Relaxed crystal structures

Be4HfN4 (R3m), relaxed in r2SCAN:
{"group": "R3m", "cell": {"a": 3.017, "c": 28.992}, "sites": [["Hf", "3a", 0, 0, 0], ["Be", "3a", 0, 0, 0.7602], ["Be", "3a", 0, 0, 0.4779], ["Be", "3a", 0, 0, 0.1954], ["Be", "3a", 0, 0, 0.5902], ["N", "3a", 0, 0, 0.7037], ["N", "3a", 0, 0, 0.1215], ["N", "3a", 0, 0, 0.5341], ["N", "3a", 0, 0, 0.2837]]}

Be4TiN4 (C2/c), relaxed in r2SCAN:
{"group": "C2/c", "cell": {"a": 9.832, "b": 5.755, "c": 5.032, "beta": 88.71}, "sites": [["Ti", "4e", 0, 0.1493, 0.25], ["Be", "8f", 0.1818, 0.1384, 0.8948], ["Be", "8f", 0.1705, 0.6098, 0.9463], ["N", "8f", 0.1309, 0.1168, 0.5687], ["N", "8f", 0.1419, 0.636, 0.6104]]}

Ca4SiN4 (P-1), relaxed in r2SCAN:
{"group": "P-1", "cell": {"a": 5.854, "b": 6.067, "c": 8.228, "alpha": 73.92, "beta": 82.61, "gamma": 68.06}, "sites": [["Si", "2i", 0.7626, 0.1551, 0.2447], ["Ca", "2i", 0.2294, 0.2112, -0.0425], ["Ca", "2i", 0.2819, 0.5574, 0.1496], ["Ca", "2i", 0.2699, 0.0449, 0.3791], ["Ca", "2i", 0.7738, 0.494, 0.4394], ["N", "2i", 0.9468, 0.3424, 0.1843], ["N", "2i", 0.5798, 0.1835, 0.0801], ["N", "2i", 0.9512, 0.8416, 0.3365], ["N", "2i", 0.5312, 0.2851, 0.393]]}
